Relaxed structures: Im-3m Nb(110) on Pnma ScAlO3(100)

9 cells of Nb(110) on 2 of ScAlO3(100), with [1-1-1] along [01-1]; the film is strained by +2.8% and −0.3% in the plane and −1.7% along its normal. The learned potential PET-MAD placed the film on the substrate, for up to three pairs of terminations. DFT then relaxed up to 6 Å on each side of the interface, with the rest of the substrate held and the rest of the film rigid, and the same atoms of each slab alone.

The interface (Al28Nb45O84Sc28), relaxed in r2SCAN+rVV10:
185
Lattice="4.9255 7.1831 0 -4.9255 7.1831 0 0 0 43.2" pbc="T T F"
O -1.662 3.433 7.447
O -1.662 7.343 7.448
O 3.264 7.343 7.448
O -1.662 10.616 7.447
O 0.538 1.796 7.979
Sc -2.311 5.388 8.047
Sc 2.614 5.388 8.047
O 0.538 8.979 7.979
Al -0.104 3.475 8.398
O -0.35 5.387 8.371
Al -0.103 7.3 8.399
Al 4.822 7.3 8.399
Sc -2.44 8.98 8.45
Sc 2.485 8.98 8.45
Al -0.104 10.658 8.398
O -0.35 12.57 8.371
O 1.479 4.022 9.284
O -3.446 6.753 9.285
O 1.48 6.753 9.285
O 1.48 11.205 9.284
O -0.923 3.168 9.965
O -0.922 7.606 9.967
O 4.004 7.606 9.967
O -0.923 10.351 9.965
Sc 0.152 5.387 10.534
Sc 0.152 12.57 10.534
O -3.072 8.978 10.632
O 1.854 8.978 10.632
Al -2.476 7.212 10.887
Al 2.45 7.212 10.887
Al -2.476 10.746 10.887
Al 2.449 10.746 10.887
O -1.881 5.386 11.061
O 3.044 5.386 11.061
Sc -0.1 1.796 11.295
Sc -0.1 8.979 11.295
O 0.959 4.037 11.93
O -3.966 6.739 11.931
O 0.959 6.739 11.931
O 0.959 11.22 11.93
O -1.522 3.157 12.495
O -1.522 7.618 12.495
O 3.404 7.618 12.495
O -1.522 10.34 12.495
Sc -2.567 5.387 13.148
Sc 2.359 5.387 13.148
O 0.585 1.796 13.288
O 0.585 8.979 13.288
Al 0 0 13.513
Al 0 3.592 13.513
Al 0 7.183 13.513
Al 0 10.775 13.513
O -0.585 5.387 13.738
O -0.585 12.57 13.738
Sc -2.359 8.979 13.878
Sc 2.567 8.979 13.878
O 1.522 4.026 14.531
O -3.404 6.748 14.531
O 1.522 6.748 14.531
O 1.522 11.209 14.531
O -0.941 3.157 15.107
O -0.941 7.618 15.107
O 3.984 7.618 15.107
O -0.941 10.34 15.107
Sc 0.104 5.387 15.76
Sc 0.104 12.571 15.76
O -3.048 8.979 15.9
O 1.878 8.979 15.9
Al -2.463 3.592 16.125
Al 2.463 3.592 16.125
Al -2.463 7.183 16.125
Al 2.463 7.183 16.125
O -1.878 5.387 16.35
O 3.048 5.387 16.35
Sc -0.104 1.796 16.49
Sc -0.104 8.979 16.49
O 0.941 4.026 17.143
O -3.984 6.748 17.143
O 0.941 6.748 17.143
O 0.941 11.209 17.143
O -1.522 3.157 17.719
O -1.522 7.618 17.719
O 3.404 7.618 17.719
O -1.522 10.34 17.719
Sc -2.567 5.387 18.372
Sc 2.359 5.387 18.372
O 0.585 1.796 18.512
O 0.585 8.979 18.512
Al 0 0 18.737
Al 0 3.592 18.737
Al 0 7.183 18.737
Al 0 10.775 18.737
O -0.585 5.387 18.962
O -0.585 12.57 18.962
Sc -2.359 8.979 19.102
Sc 2.567 8.979 19.102
O 1.522 4.026 19.755
O -3.404 6.748 19.755
O 1.522 6.748 19.755
O 1.522 11.209 19.755
O -0.945 3.143 20.317
O -0.936 7.625 20.324
O 3.98 7.611 20.323
O -0.954 10.324 20.333
Sc 0.109 5.413 20.976
Sc 0.105 12.571 20.972
O -3.053 8.982 21.135
O 1.879 8.973 21.15
Al -2.465 3.602 21.323
Al -2.461 7.182 21.334
Al 2.464 3.597 21.359
Al 2.476 7.172 21.36
O -1.872 5.391 21.543
O 3.07 5.383 21.597
Sc -0.121 1.776 21.716
Sc -0.114 8.979 21.732
O 0.886 11.172 22.297
O 0.959 4.09 22.394
O -3.983 6.719 22.377
O 0.956 6.754 22.377
O -1.478 3.213 22.891
O -1.468 7.593 22.898
O 3.443 7.613 22.929
O -1.557 10.363 22.994
Sc -2.529 5.424 23.562
Sc 2.373 5.354 23.626
O 0.533 1.819 23.694
O 0.477 8.982 23.833
Al -0.002 3.657 23.922
Al -0.007 10.819 23.936
Al 0.054 7.153 23.996
Al -0.016 14.337 23.999
Sc -2.428 8.846 24.247
Sc 2.496 9.075 24.183
O -0.604 5.447 24.299
O -0.623 12.535 24.327
O 1.624 11.116 24.704
O -3.242 6.878 24.888
O 1.737 6.887 24.904
O 1.37 3.903 25.153
Nb -1.459 6.483 26.528
Nb 1.31 5.639 26.64
Nb 0.068 8.797 26.623
Nb -0.775 12.164 26.626
Nb 2.945 7.964 26.733
Nb 1.959 11.005 26.709
Nb -0.3 3.097 26.759
Nb -4.126 7.375 26.776
Nb -2.426 9.867 26.856
Nb -0.869 4.876 28.933
Nb 0.231 1.71 29.049
Nb 1.894 4.124 29.027
Nb -3.559 5.671 28.957
Nb 3.528 6.46 28.966
Nb 0.741 7.256 28.97
Nb -1.943 8.062 29.018
Nb 2.407 9.606 29.038
Nb -0.272 10.459 28.987
Nb -0.314 3.286 31.247
Nb 1.328 5.681 31.247
Nb -1.408 6.479 31.247
Nb -4.144 7.277 31.247
Nb 2.97 8.075 31.247
Nb 0.234 8.873 31.247
Nb -2.503 9.671 31.247
Nb 1.876 11.268 31.247
Nb -0.861 12.066 31.247
Nb 0.236 1.689 33.563
Nb 1.878 4.083 33.563
Nb -0.858 4.881 33.563
Nb -3.595 5.679 33.563
Nb 3.52 6.477 33.563
Nb 0.783 7.276 33.563
Nb -1.953 8.074 33.563
Nb 2.425 9.67 33.563
Nb -0.311 10.468 33.563
Nb -0.309 3.282 35.758
Nb 1.333 5.676 35.758
Nb -1.403 6.474 35.758
Nb -4.14 7.272 35.758
Nb 2.975 8.071 35.758
Nb 0.238 8.869 35.758
Nb -2.498 9.667 35.758
Nb 1.88 11.263 35.758
Nb -0.856 12.061 35.758

The strained slab of Im-3m Nb(110) alone (Nb45), relaxed in r2SCAN+rVV10:
45
Lattice="4.9255 7.1831 0 -4.9255 7.1831 0 0 0 22.4" pbc="T T F"
Nb -0.383 3.312 6.684
Nb 1.258 5.708 6.684
Nb -1.478 6.506 6.683
Nb -4.212 7.304 6.683
Nb 2.899 8.102 6.683
Nb 0.163 8.901 6.683
Nb -2.572 9.697 6.683
Nb 1.804 11.294 6.683
Nb -0.929 12.093 6.683
Nb 0.165 1.718 8.91
Nb 1.806 4.112 8.91
Nb -0.931 4.91 8.91
Nb -3.667 5.708 8.911
Nb 3.448 6.507 8.91
Nb 0.711 7.304 8.91
Nb -2.025 8.103 8.911
Nb 2.352 9.699 8.91
Nb -0.384 10.497 8.911
Nb -0.383 3.315 11.201
Nb 1.258 5.709 11.201
Nb -1.478 6.507 11.201
Nb -4.214 7.305 11.201
Nb 2.9 8.103 11.201
Nb 0.164 8.902 11.201
Nb -2.572 9.7 11.201
Nb 1.806 11.296 11.201
Nb -0.931 12.094 11.201
Nb 0.166 1.717 13.516
Nb 1.808 4.111 13.516
Nb -0.928 4.91 13.516
Nb -3.665 5.708 13.516
Nb 3.45 6.506 13.516
Nb 0.713 7.304 13.516
Nb -2.023 8.102 13.516
Nb 2.355 9.698 13.516
Nb -0.381 10.496 13.516
Nb -0.379 3.31 15.711
Nb 1.263 5.705 15.711
Nb -1.473 6.503 15.711
Nb -4.21 7.301 15.711
Nb 2.905 8.099 15.711
Nb 0.169 8.897 15.711
Nb -2.568 9.695 15.711
Nb 1.81 11.291 15.711
Nb -0.926 12.089 15.711
